Relaxed point defects in Ag2HgGeTeSe3 (P1)

Each is one defect in a periodic cell, named by the atoms that it adds and removes. Nearby atoms may have rearranged, and its site needn't be the most stable one. Unless it was free, the lattice is the bulk crystal's, which may come from another functional.

One Ag vacancy (Ag15Ge8Hg8Se24Te8), relaxed in r2SCAN+rVV10:
63
Lattice="0.0345 12.4927 -0.1182 -6.0063 0.0932 -11.396 -11.908 18.7067 -0.206" pbc="T T T"
Ag -17.601 24.857 -11.65
Ge -14.774 15.734 -11.56
Ag -17.46 18.869 -11.59
Ge -14.768 21.955 -11.602
Ge -8.779 9.506 -11.468
Ge -8.743 15.744 -11.542
Se -13.333 23.474 -10.447
Se -7.437 11.047 -10.263
Se -13.39 17.236 -10.338
Te -10.405 14.336 -10.104
Te -16.333 26.847 -10.144
Se -7.31 4.466 -10.033
Te -10.352 20.682 -10.007
Te -16.45 20.857 -9.938
Hg -15.189 18.632 -9.012
Hg -8.942 18.562 -8.983
Hg -15.01 24.78 -8.834
Hg -8.861 12.634 -8.54
Ag -12.195 15.836 -8.501
Ag -6.355 9.598 -8.413
Ag -12.327 22.134 -8.447
Se -13.265 20.001 -7.353
Se -13.213 26.307 -7.373
Se -6.949 14.033 -7.348
Se -4.723 4.644 -7.161
Se -7.315 7.558 -7.156
Se -10.433 17.224 -7.162
Se -10.465 11.035 -7.119
Se -4.52 10.97 -7.091
Ag -14.633 21.961 -6.153
Ge -11.732 18.812 -5.959
Ge -11.724 25.067 -5.971
Ag -14.539 28.147 -6.031
Ag -8.59 9.46 -5.859
Ge -5.766 12.592 -5.871
Ag -8.551 15.592 -5.929
Ge -5.784 6.286 -5.825
Se -10.367 20.306 -4.69
Se -4.345 14.032 -4.588
Se -10.378 14.06 -4.597
Se -4.443 7.801 -4.544
Te -13.405 23.789 -4.452
Te -13.332 30.058 -4.455
Te -7.433 11.393 -4.257
Te -7.398 17.55 -4.329
Hg -12.159 21.656 -3.288
Hg -12.128 27.906 -3.277
Hg -6.308 9.128 -3.212
Hg -6.118 15.41 -3.214
Ag -9.371 18.941 -2.713
Ag -9.401 25.242 -2.669
Ag -3.417 12.687 -2.556
Ag -3.393 6.51 -2.543
Se -10.219 23.023 -1.706
Se -4.25 10.446 -1.637
Se -10.29 16.836 -1.56
Se -4.228 16.819 -1.599
Se -7.483 14.054 -1.395
Se -7.484 20.254 -1.435
Se -1.523 1.539 -1.269
Se -1.489 7.774 -1.259
Ag -5.514 12.345 -0.353
Ag -5.487 18.707 -0.276
